Relaxed structures: amorphous SiO2/HfO2 with an oxide layer of 50% P and 50% Sr

Each slab has the added oxide between SiO2 below and HfO2 above. Learned potentials melted, quenched and relaxed it. DFT then relaxed only its middle, for up to 12 steps.

A slab (Hf24O110P4Si24Sr4), relaxed in r2SCAN:
166
Lattice="10.5 0 0 0 10.5 0 0 0 30" pbc="T T F"
O 1.223 1.496 5.45
O 0.797 4.043 5.443
O 8.543 4.627 5.419
O 10.306 6.548 5.441
O 3.434 2.932 5.734
O 5.775 4.204 5.68
O 0.224 9.252 5.779
Si 10.056 5 5.923
Si 1.808 2.898 6.059
Si 1.114 0.074 6.231
Si 7.151 4.893 6.243
O 6.842 6.506 6.275
O 2.092 7.518 6.271
Si 0.482 7.724 6.323
O 2.669 10.062 6.285
Si 4.738 3.371 6.637
O 4.549 8.046 6.581
Si 3.081 8.616 6.919
Si 5.918 7.465 7.212
O 5.706 2.26 7.407
O 0.391 0.531 7.599
O 10.038 4.964 7.554
O 1.788 3.089 7.696
O 7.397 4.171 7.69
O 6.677 8.809 7.694
O 8.363 1.619 7.784
O 4.088 4.281 7.833
O 0.072 7.45 7.899
Si 7.131 2.637 8.174
Si 9.507 0.617 8.407
O 5.611 6.534 8.504
O 2.691 8.867 8.484
O 8.942 9.605 8.512
Si 2.647 4.184 8.569
O 1.87 5.605 8.558
Si 0.286 5.98 8.579
Si 7.537 9.067 9.039
O 4.469 0.313 9.535
O 6.602 2.327 9.671
Si 3.612 9.406 9.785
O 9.702 1.143 9.927
O 6.961 10.284 9.91
O 2.68 3.54 10.05
Si 5.819 7.103 10.012
O 7.33 7.759 9.981
Si 5.868 0.921 10.148
O 10.263 6.041 10.085
O 4.691 8.256 10.212
O 9.21 3.72 10.473
Si 9.586 2.258 11.067
O 2.696 9.662 11.088
Si 9.578 5.125 11.214
O 5.683 5.983 11.171
Si 2.139 2.957 11.459
O 0.595 2.487 11.578
O 5.809 1.25 11.722
O 8.193 5.737 11.692
O 2.946 1.644 11.877
O 8.45 1.943 12.231
Si 6.737 5.355 12.251
Si 2.613 0.136 12.405
O 6.532 3.756 12.453
O 2.366 4.222 12.476
O 0.013 5.006 12.522
Si 6.833 2.161 12.583
O 1.018 10.484 12.848
P 1.249 4.688 13.507
O 6.643 6.161 13.649
O 3.478 10.365 13.689
O 9.431 9.833 13.875
O 6.548 1.58 14.064
O 7.083 9.261 14.12
O 1.653 5.953 14.171
O 0.913 3.499 14.348
P 0.454 10.115 14.27
Sr 4.881 8.652 14.559
O 8.861 7.549 14.663
P 8.376 9.067 14.818
Si 7.766 6.279 14.868
O 1.099 8.916 14.872
O 8.642 5.009 15.108
O 0.458 0.83 15.174
Sr 9.333 2.743 15.255
P 6.107 1.581 15.605
O 4.973 2.657 15.647
Sr 2.761 1.322 15.898
O 6.851 6.968 16.001
O 5.405 0.247 16.052
Sr 0.547 6.97 16.164
O 8.569 9.526 16.245
O 7.384 1.95 16.293
O 4.822 5.524 16.576
O 2.345 3.724 16.908
O 4.784 8.14 16.981
Si 5.674 6.777 17.069
Hf 4.394 3.771 17.348
O 2.878 9.996 17.788
O 2.534 6.517 18.131
O 4.002 1.779 18.207
O 10.277 8.559 18.221
Hf 4.965 9.939 18.224
O 6.756 0.576 18.32
O 6.213 3.456 18.309
O 10.348 5.754 18.297
O 6.76 8.742 18.335
O 10.134 0.739 18.407
O 6.425 6.251 18.446
Hf 1.591 4.709 18.511
Hf 8.486 9.787 18.477
Hf 1.258 9.889 18.845
O 3.511 4.228 19.181
O 1.18 3.061 19.639
O 4.679 8.473 19.746
Hf 6.636 4.626 19.821
Hf 10.207 7.086 19.802
Hf 6.647 1.746 19.872
Hf 3.166 7.068 19.907
Hf 10.022 2.004 20
Hf 3.452 2.367 20.033
O 8.278 3.12 19.955
Hf 6.63 7.612 20.011
O 8.554 8.396 20.03
O 1.534 8.319 20.062
O 4.908 0.582 20.299
O 8.399 0.536 20.357
O 1.426 0.638 20.404
O 1.441 5.798 20.44
O 8.216 5.89 20.4
O 5.112 5.97 20.49
O 5.268 3.165 20.588
O 3.191 1.772 22.059
O 6.696 1.772 22.059
O 10.184 1.776 22.064
O 3.2 7.027 22.064
O 6.695 7.025 22.068
O 10.194 7.028 22.073
O 3.195 4.499 22.25
O 6.694 4.497 22.259
O 10.191 4.502 22.262
O 3.19 9.747 22.258
O 6.694 9.744 22.26
O 10.189 9.747 22.265
Hf 1.44 0.364 22.547
Hf 4.943 0.361 22.541
Hf 8.44 0.364 22.548
Hf 1.445 5.617 22.548
Hf 4.944 5.616 22.547
Hf 8.442 5.617 22.554
Hf 3.192 3.029 23.64
Hf 6.691 3.025 23.645
Hf 10.19 3.029 23.648
Hf 3.193 8.278 23.651
Hf 6.692 8.277 23.654
Hf 10.191 8.28 23.658
O 1.44 1.737 24.015
O 4.943 1.733 24.01
O 8.438 1.734 24.021
O 1.45 6.986 24.023
O 4.943 6.983 24.024
O 8.441 6.985 24.03
O 1.445 4.177 24.07
O 4.939 4.175 24.071
O 8.44 4.176 24.078
O 1.441 9.429 24.078
O 4.942 9.427 24.074
O 8.44 9.428 24.082

A slab (Hf24O110P4Si24Sr4), relaxed in r2SCAN:
166
Lattice="10.5 0 0 0 10.5 0 0 0 30" pbc="T T F"
O 4.267 8.167 5.324
O 5.078 5.465 5.378
O 4.216 2.88 5.453
O 3.462 0.288 5.567
O 1.594 2.156 5.847
O 9.48 2.924 5.764
O 6.843 3.628 5.817
Si 5.203 6.975 6.003
O 1.657 8.867 5.963
Si 3.172 1.799 6.124
Si 5.261 3.991 6.078
O 6.788 7.422 6.106
Si 3.259 9.254 6.074
O 10.28 0.239 6.2
O 8.656 5.58 6.287
O 9.494 8.159 6.336
Si 0.085 1.847 6.396
Si 8.335 3.964 6.391
Si 0.212 9.227 6.687
Si 8.275 7.118 6.768
O 4.516 6.729 7.443
O 3.715 9.208 7.645
O 3.427 1.845 7.735
O 4.916 3.97 7.69
O 0.013 2.103 7.997
O 8.313 3.641 7.972
O 0.502 9.185 8.305
O 8.092 7.309 8.388
Si 3.869 7.798 8.443
Si 4.4 2.756 8.663
Si 9.313 2.744 8.865
O 2.362 7.375 8.871
O 5.733 1.923 9.058
O 8.299 1.662 9.547
Si 1.1 8.232 9.469
O 4.813 7.898 9.747
O 10.407 7.176 9.808
O 3.533 3.254 9.894
Si 8.789 7.199 9.873
Si 6.867 2.099 10.148
O 10.119 3.344 10.144
O 8.345 5.787 10.535
O 6.832 3.651 10.618
O 1.486 9.132 10.747
O 8.347 8.399 10.888
O 0.453 0.975 11.314
O 6.487 1.112 11.345
Si 7.158 5.055 11.335
Si 5.056 7.481 11.282
Si 0.233 2.568 11.441
Si 3.169 3.563 11.424
O 5.892 6.059 11.409
O 3.294 5.125 11.624
O 1.661 3.183 11.823
Si 1.418 10.271 11.936
O 5.99 8.573 12.005
O 2.956 0.379 12.122
O 3.695 7.505 12.14
Si 7.58 8.566 12.337
O 4.157 2.703 12.392
O 9.738 2.95 12.665
Si 6.751 0.809 12.885
O 7.631 4.614 12.851
Si 3.151 6.152 12.889
O 7.745 10.052 13.017
Si 3.799 1.301 13.137
O 0.915 9.723 13.326
O 8.026 7.486 13.411
Si 8.427 3.327 13.478
O 1.685 6.197 13.519
O 5.274 0.661 13.614
O 7.47 2.043 13.627
Sr 10.426 7.71 13.98
O 4.146 5.717 14.074
O 3.054 1.631 14.537
Sr 6.282 6.277 14.837
O 8.885 3.794 14.985
O 6.434 3.69 15.521
Sr 2.43 4.97 15.572
O 10.201 1.069 15.651
Hf 1.696 1.111 15.993
P 7.795 3.906 16.129
O 0.423 6.386 16.202
Sr 5.279 1.327 16.257
O 9.998 8.677 16.5
O 7.941 5.33 16.682
O 3.179 10.36 16.708
O 4.824 5.612 16.791
O 1.962 2.766 17.008
O 8.083 2.779 17.144
O 7.292 10.295 17.085
Hf 9.477 0.156 17.164
P 0.119 7.452 17.217
O 6.938 7.811 17.448
O 4.534 3.183 17.642
O 0.894 0.137 17.69
P 4.924 4.638 17.927
O 1.444 7.836 17.961
P 7.107 9.174 18.158
O 9.699 7.021 18.388
O 6.297 4.615 18.648
Hf 2.557 9.876 18.556
Hf 7.672 6.228 18.716
O 9.272 1.239 18.934
O 3.729 5.014 18.884
O 8.494 9.112 18.853
O 3.518 1.106 19.01
Hf 2.614 3.085 18.971
O 3.619 8.174 19.022
O 8.905 4.622 19.139
O 5.98 9.533 19.124
Hf 8.027 2.78 19.22
O 1.315 4.747 19.319
Hf 2.391 6.543 19.499
O 6.39 1.924 19.733
O 1.162 2.234 19.937
O 6.37 6.983 19.941
O 0.861 9.738 20.089
Hf 9.852 8.345 20.41
Hf 4.756 1.315 20.593
Hf 10.233 4.943 20.591
O 0.78 6.806 20.645
Hf 4.957 8.151 20.576
Hf 10.391 1.03 20.694
O 8.829 6.519 20.837
O 3.665 2.913 20.868
O 9.18 2.93 20.97
O 3.627 6.661 21.012
O 4.015 9.97 21.012
O 8.99 10.007 21.097
O 7.13 1.247 22.594
O 1.88 1.25 22.593
O 1.88 4.748 22.595
O 7.128 4.749 22.595
O 1.88 8.249 22.593
O 7.13 8.245 22.593
O 4.408 1.25 22.794
O 9.66 1.246 22.793
O 9.658 4.744 22.794
O 4.408 4.752 22.794
O 4.409 8.25 22.792
O 9.659 8.247 22.791
Hf 3.298 3 23.078
Hf 8.547 2.995 23.079
Hf 3.297 6.501 23.079
Hf 8.548 6.496 23.078
Hf 3.297 9.999 23.078
Hf 8.548 9.998 23.078
Hf 0.636 1.245 24.181
Hf 5.883 1.248 24.181
Hf 0.634 4.744 24.181
Hf 5.883 4.749 24.182
Hf 0.633 8.245 24.18
Hf 5.885 8.248 24.18
O 7.18 10 24.55
O 1.931 2.997 24.551
O 4.737 3.001 24.606
O 7.178 2.997 24.55
O 9.99 2.994 24.606
O 1.932 6.499 24.552
O 4.74 6.502 24.605
O 7.182 6.5 24.553
O 9.991 6.496 24.603
O 1.931 9.997 24.551
O 4.739 9.998 24.605
O 9.99 9.995 24.605

A slab (Hf24O110P4Si24Sr4), relaxed in r2SCAN:
166
Lattice="10.5 0 0 0 10.5 0 0 0 30" pbc="T T F"
O 6.141 0.869 5.297
O 4.824 8.987 5.418
O 6.362 3.542 5.524
O 5.346 5.989 5.476
O 8.602 1.873 5.584
O 3.577 0.885 5.918
Si 7.016 2.098 5.924
Si 4.957 0.007 6.025
O 10.083 3.88 6.047
O 0.947 1.643 6.058
O 9.335 6.486 6.108
Si 5.143 7.518 6.085
O 1.465 5.712 6.152
Si 9.977 2.309 6.393
Si 5.979 4.816 6.454
Si 10.425 5.354 6.604
O 6.708 7.78 6.566
Si 2.174 0.802 6.738
O 1.809 9.721 6.71
O 3.753 7.246 6.948
Si 7.979 6.825 6.984
O 7.331 5.355 7.173
Si 2.366 6.455 7.303
O 6.782 2.084 7.537
O 5.356 10.391 7.623
O 5.014 4.557 7.734
O 1.222 7.476 7.848
O 9.706 1.882 7.94
Si 1.21 9.049 8.057
O 10.347 5.186 8.219
O 2.41 1.189 8.334
O 8.545 7.534 8.303
O 10.334 9.829 8.333
Si 6.513 0.741 8.394
O 2.702 5.34 8.429
O 7.905 10.429 8.413
Si 9.359 0.531 8.774
Si 4.13 4.897 9.05
O 2.164 9.303 9.337
Si 2.51 0.33 9.734
Si 9.926 4.843 9.712
O 6.223 1.214 9.902
O 8.838 3.594 9.851
Si 8.534 7.524 9.895
O 3.911 3.586 9.989
O 4.498 6.167 10.042
O 6.466 4.294 10.197
O 9.417 0.941 10.334
O 9.06 6.046 10.377
O 7.052 7.945 10.388
O 3.927 0.235 10.457
O 0.702 4.365 10.557
O 9.583 8.541 10.589
O 1.458 0.876 10.817
P 7.611 3.642 10.788
Si 5.28 0.751 11.14
Si 0.013 1.006 11.534
Si 4.049 3.432 11.614
Si 4.328 6.326 11.662
Si 6.606 8.472 11.874
O 5.998 10 11.9
O 4.926 2.097 11.991
Si 1.03 3.749 12.04
O 2.756 6.717 12.041
O 7.787 3.095 12.102
O 2.54 3.226 12.163
Si 9.631 8.722 12.215
O 0.074 2.448 12.306
O 4.589 4.825 12.271
O 5.384 7.44 12.255
O 10.19 10.232 12.502
O 8.058 8.467 12.692
O 0.229 7.638 12.759
O 0.822 5.046 13.025
Si 1.454 6.582 13.043
O 1.964 6.829 14.538
O 7.959 0.488 15.032
O 5.186 5.978 15.036
O 3.161 1.643 15.188
O 2.709 4.175 15.723
Hf 3.336 6.362 15.869
Sr 6.089 1.735 16.115
P 2.812 2.708 16.217
O 6.457 4.108 16.151
O 10.187 10.33 16.225
P 8.679 0.036 16.28
P 6.023 5.533 16.256
Sr 2.074 10.096 16.253
Sr 0.335 4.837 16.514
O 7.221 6.441 16.55
O 3.895 8.177 16.476
O 1.396 2.327 16.817
O 7.986 9.258 16.845
O 8.313 1.204 17.333
O 3.913 2.593 17.299
O 4.959 5.81 17.43
O 2.083 6.579 17.434
O 9.932 6.747 17.487
Hf 8.108 7.59 18.003
Hf 4.206 7.714 18.443
O 5.286 0.248 18.491
O 9.662 3.682 18.574
O 2.059 4.088 18.615
O 2.436 8.906 18.635
O 6.244 2.857 18.766
Hf 0.794 7.555 18.753
O 6.142 8.095 18.823
O 9.636 8.766 18.85
Hf 0.915 2.482 18.916
Hf 8.104 2.233 19.087
O 2.409 1.177 19.225
Hf 4.463 1.984 19.231
O 10.015 1.189 19.594
O 8.241 6.148 19.561
O 3.791 6.271 19.776
Sr 6.026 5.132 19.991
O 7.598 0.657 20.177
O 0.743 6.137 20.151
Hf 6.007 9.83 20.191
Hf 2.526 4.889 20.318
Hf 9.536 4.876 20.296
Hf 2.707 10.033 20.377
Hf 9.366 9.964 20.386
O 4.09 3.534 20.643
O 4.24 8.707 20.632
O 8.042 3.527 20.739
O 4.414 0.721 20.796
O 0.791 3.49 20.777
O 7.758 8.766 20.838
O 0.844 9.049 20.751
O 2.539 4.697 22.437
O 6.032 4.7 22.435
O 9.54 4.697 22.434
O 2.538 9.946 22.432
O 6.033 9.949 22.432
O 9.54 9.947 22.43
O 2.542 2.17 22.627
O 6.04 2.174 22.626
O 9.542 2.172 22.628
O 2.543 7.419 22.628
O 6.04 7.423 22.627
O 9.543 7.421 22.622
Hf 0.793 3.288 22.919
Hf 4.29 3.291 22.92
Hf 7.792 3.289 22.918
Hf 0.793 8.538 22.915
Hf 4.291 8.54 22.918
Hf 7.793 8.539 22.913
Hf 2.541 0.702 24.017
Hf 6.04 0.705 24.016
Hf 9.542 0.701 24.015
Hf 2.542 5.953 24.021
Hf 6.041 5.956 24.018
Hf 9.543 5.955 24.015
O 0.792 1.851 24.446
O 4.292 1.855 24.446
O 7.791 1.853 24.445
O 0.792 4.661 24.39
O 4.29 4.664 24.392
O 7.79 4.664 24.386
O 0.79 7.104 24.444
O 4.293 7.106 24.448
O 7.794 7.104 24.442
O 0.79 9.91 24.384
O 4.288 9.913 24.388
O 7.791 9.912 24.381

A slab (Hf24O110P4Si24Sr4), relaxed in r2SCAN:
166
Lattice="10.5 0 0 0 10.5 0 0 0 30" pbc="T T F"
O 1.266 4.502 5.358
O 9.204 5.132 5.535
O 0.423 7.21 5.467
O 2.024 1.841 5.684
O 6.231 4.824 5.723
O 7.524 7.031 5.792
O 1.295 9.807 5.752
Si 0.225 5.643 5.923
O 9.134 9.117 5.906
O 6.347 9.361 5.873
O 3.734 3.728 6.067
Si 7.704 5.474 6.13
Si 2.143 3.384 6.187
Si 0.193 8.676 6.192
O 3.873 10.435 6.275
Si 2.305 0.413 6.417
Si 7.675 8.526 6.353
Si 4.957 4.532 6.752
Si 5.14 9.681 6.948
O 4.251 5.845 7.39
O 0.579 5.734 7.517
O 1.551 3.405 7.729
O 7.866 5.01 7.678
O 4.654 8.32 7.688
O 0.396 8.59 7.783
O 2.048 0.667 8.001
O 5.615 3.677 7.968
O 7.579 8.41 7.979
O 5.914 10.472 8.15
O 7.849 2.363 8.418
Si 7.139 3.821 8.498
Si 4.088 7.032 8.477
Si 1.022 4.642 8.641
O 2.556 7.418 8.828
Si 7.001 9.549 8.973
Si 1.189 8.236 9.131
O 8.283 10.417 9.344
Si 2.235 0.412 9.638
O 10.229 4.621 9.629
Si 8.103 1.461 9.744
O 2.267 4.912 9.693
O 4.979 6.647 9.736
O 0.222 7.265 9.996
O 1.395 9.575 9.972
O 7.132 4.337 10.058
O 3.749 10.465 10.219
O 6.172 9.111 10.266
O 1.518 1.648 10.452
O 9.491 1.723 10.48
O 6.755 1.656 10.629
Si 10.223 5.901 10.69
Si 4.9 9.681 11.117
O 8.732 6.1 11.236
Si 2.322 5.014 11.336
Si 4.861 6.719 11.329
Si 0.22 1.671 11.508
Si 7.47 5.095 11.452
O 0.845 5.487 11.794
O 3.504 6.012 11.827
O 6.187 6.018 11.925
O 4.552 8.245 11.858
O 2.731 3.624 11.998
Si 6.266 1.541 12.175
O 5.479 0.118 12.295
O 0.649 0.378 12.454
O 5.167 2.674 12.568
O 7.889 4.091 12.633
O 10.148 2.691 12.654
O 2.959 1.316 12.87
O 7.623 1.573 13.039
Si 3.616 2.807 13.074
O 2.515 9.463 13.346
P 1.904 0.302 13.393
Si 8.647 2.826 13.397
O 1.518 6.964 14.056
Sr 3.827 7.85 14.425
O 3.487 3.335 14.559
O 1.495 0.806 14.777
O 8.706 2.923 14.97
O 1.108 4.657 15.235
P 1.479 6.162 15.293
O 2.909 6.053 15.897
O 5.449 6.674 16.133
O 7.022 10.328 16.095
Hf 2.777 3.85 16.407
O 0.531 6.766 16.392
O 9.071 8.811 16.432
Sr 9.599 4.483 16.501
O 7.134 4.749 16.568
O 2.38 9.086 16.579
Hf 2.165 0.562 16.666
P 5.832 5.433 16.892
O 3.699 1.96 16.993
Sr 7.148 2.092 16.985
O 4.7 4.399 16.974
O 1.188 2.557 17.123
P 7.831 9.503 17.053
Hf 0.365 8.538 17.438
O 0.358 0.069 17.459
O 6.998 8.364 17.759
Sr 3.544 7.137 18.083
O 2.294 4.859 18.207
O 8.317 10.461 18.246
O 5.933 5.911 18.479
O 5.53 0.329 18.552
O 9.12 5.591 18.616
Hf 0.262 1.751 18.722
O 9.116 2.857 18.665
O 2.387 0.757 18.838
Hf 4.301 1.799 18.96
O 9.463 8.196 19.024
O 5.983 3.024 19.068
Hf 7.773 6.986 19.067
O 1.543 8.347 19.079
O 4.059 8.638 19.904
O 0.703 3.154 20.107
Hf 9.416 4.377 20.114
Hf 2.176 4.606 20.138
O 3.749 3.301 20.235
Hf 5.491 4.559 20.157
Hf 2.383 9.726 20.167
Hf 5.711 9.73 20.168
Hf 8.904 9.78 20.175
O 0.231 0.286 20.423
O 7.306 8.376 20.448
O 7.438 5.455 20.599
O 3.88 5.808 20.571
O 7.39 0.488 20.722
O 4.069 0.559 20.714
O 0.418 5.644 20.669
O 2.161 4.532 22.293
O 5.665 4.523 22.296
O 9.161 4.527 22.293
O 2.156 9.778 22.293
O 5.662 9.774 22.298
O 9.153 9.777 22.296
O 2.162 1.802 22.495
O 5.662 1.799 22.502
O 9.159 1.802 22.497
O 5.658 7.048 22.486
O 2.159 7.054 22.479
O 9.156 7.051 22.483
Hf 0.408 0.688 22.782
Hf 3.909 0.688 22.789
Hf 7.41 0.685 22.79
Hf 0.408 5.937 22.771
Hf 3.907 5.935 22.777
Hf 7.408 5.932 22.777
Hf 2.162 3.273 23.879
Hf 5.663 3.27 23.883
Hf 9.163 3.273 23.881
Hf 2.158 8.518 23.872
Hf 5.66 8.515 23.877
Hf 9.157 8.516 23.875
O 0.41 4.562 24.244
O 3.909 4.561 24.249
O 0.404 9.807 24.247
O 0.412 2.122 24.31
O 3.911 2.122 24.315
O 7.413 2.119 24.318
O 7.413 4.56 24.251
O 0.409 7.366 24.299
O 3.906 7.366 24.303
O 7.408 7.364 24.303
O 3.904 9.806 24.251
O 7.407 9.804 24.256

A slab (Hf24O110P4Si24Sr4), relaxed in r2SCAN:
166
Lattice="10.5 0 0 0 10.5 0 0 0 30" pbc="T T F"
O 4.432 2.27 5.351
O 1.666 3.479 5.468
O 6.175 0.134 5.637
O 9.395 3.806 5.696
O 7.003 2.709 5.769
O 8.606 9.774 6.02
Si 5.783 1.675 6.079
Si 3.135 2.977 6.084
O 7.207 5.324 6.311
O 6.801 7.912 6.293
O 0.163 8.031 6.343
Si 0.353 3.848 6.42
Si 7.929 3.869 6.422
Si 7.053 9.508 6.463
O 0.58 0.2 6.577
O 3.737 4.37 6.65
O 2.503 6.864 6.796
Si 10.016 9.482 6.76
O 0.433 5.36 7.036
O 2.725 1.775 7.09
Si 6.63 6.561 7.198
Si 0.928 6.899 7.249
Si 3.577 5.791 7.395
O 5.041 6.431 7.487
Si 1.262 1.297 7.58
O 0.365 2.667 7.566
O 5.627 1.62 7.713
O 8.175 3.65 8.009
O 6.676 9.743 8.036
O 9.646 9.429 8.328
O 7.392 6.573 8.643
Si 6.426 0.661 8.771
O 2.892 5.455 8.827
O 0.65 7.372 8.805
O 1.536 0.612 9.008
O 7.923 1.244 9.033
Si 7.954 2.816 9.378
Si 10.239 8.542 9.542
O 5.602 0.164 10.039
O 6.58 3.155 10.145
Si 7.975 6.644 10.152
O 2.048 3.602 10.324
Si 3.052 4.871 10.269
O 8.943 7.956 10.35
O 9.151 2.947 10.447
O 9.06 5.48 10.504
Si 1.613 0.237 10.58
O 4.573 4.516 10.629
O 0.568 9.442 10.667
O 3.105 10.206 10.94
O 4.244 2.064 11.029
Si 4.509 0.494 11.164
O 6.722 6.534 11.185
Si 5.38 3.236 11.281
Si 9.329 4.19 11.44
O 2.568 5.958 11.398
O 1.314 1.495 11.61
Si 1.587 3.105 11.792
O 0.225 3.916 12.179
O 5.215 0.154 12.569
O 8.241 4.317 12.647
Si 5.903 6.577 12.597
O 5.31 8.06 12.732
O 5.837 3.173 12.776
O 2.628 3.828 12.885
Si 3.057 5.438 12.863
O 4.659 5.628 12.993
Si 5.614 9.425 13.531
O 7.021 6.226 13.743
Sr 0.11 8.124 13.747
O 2.385 6.457 13.941
O 7.218 9.355 13.882
P 8.154 5.168 13.959
O 9.454 5.917 14.155
O 1.452 10.036 14.294
O 4.827 9.656 14.886
Sr 6.034 2.317 15.049
O 7.817 4.263 15.119
O 9.108 8.926 15.409
P 7.725 9.526 15.419
O 2.388 1.563 15.528
P 1.808 0.162 15.613
Si 2.444 6.386 15.608
O 7.522 0.481 15.744
O 2.238 4.797 15.838
O 1.073 7.188 16.017
Sr 10.095 4.708 16.327
O 3.762 7.006 16.315
O 6.789 8.614 16.305
O 2.757 9.66 16.418
O 0.577 0.122 16.601
Hf 4.718 8.87 16.736
Hf 2.515 3.16 16.979
O 4.364 2.395 17.137
O 0.573 2.759 17.229
Hf 0.925 8.674 17.481
Sr 7.537 6.869 18.246
O 5.115 10.186 18.282
O 9.176 5.14 18.395
O 5.289 7.764 18.405
O 9.684 8.65 18.357
O 2.634 4.717 18.498
O 5.551 5.159 18.635
O 2.222 7.629 18.639
Hf 0.443 1.334 18.723
O 8.783 1.313 18.67
O 1.689 10.105 18.802
O 2.386 2.106 18.871
Hf 4.312 1.452 18.956
O 6.337 2.13 18.965
Hf 3.886 6.369 18.973
P 7.661 1.663 19.627
O 0.326 2.955 19.988
O 7.441 8.413 20.146
Hf 5.553 9.117 20.105
Hf 5.907 4.133 20.24
Hf 9.445 4.497 20.198
Hf 2.227 3.858 20.276
Hf 9.384 9.147 20.309
O 4.222 2.913 20.367
O 7.933 2.936 20.446
Hf 2.196 8.947 20.362
O 3.98 7.933 20.516
O 4.027 0.101 20.611
O 0.127 0.293 20.606
O 7.389 0.458 20.559
O 0.68 5.338 20.729
O 3.957 5.364 20.717
O 7.513 5.425 20.699
O 0.456 8.104 20.749
O 2.241 4.304 22.354
O 5.74 4.307 22.352
O 9.249 4.306 22.354
O 2.242 9.554 22.353
O 5.743 9.558 22.353
O 9.249 9.554 22.354
O 2.241 1.583 22.55
O 5.738 1.585 22.546
O 5.737 6.834 22.55
O 9.239 1.583 22.551
O 2.238 6.832 22.553
O 9.235 6.832 22.552
Hf 0.49 0.469 22.837
Hf 3.989 0.471 22.837
Hf 7.488 0.473 22.838
Hf 0.487 5.72 22.84
Hf 3.987 5.722 22.839
Hf 7.486 5.721 22.84
Hf 2.241 3.056 23.939
Hf 5.739 3.057 23.937
Hf 9.242 3.056 23.938
Hf 2.239 8.307 23.939
Hf 5.738 8.307 23.938
Hf 9.239 8.306 23.939
O 0.491 4.351 24.314
O 3.988 4.352 24.311
O 7.49 4.35 24.309
O 0.49 9.6 24.311
O 3.988 9.602 24.31
O 7.49 9.601 24.308
O 0.49 1.91 24.361
O 3.991 1.91 24.363
O 7.487 1.911 24.363
O 0.486 7.16 24.363
O 3.989 7.162 24.364
O 7.484 7.16 24.366
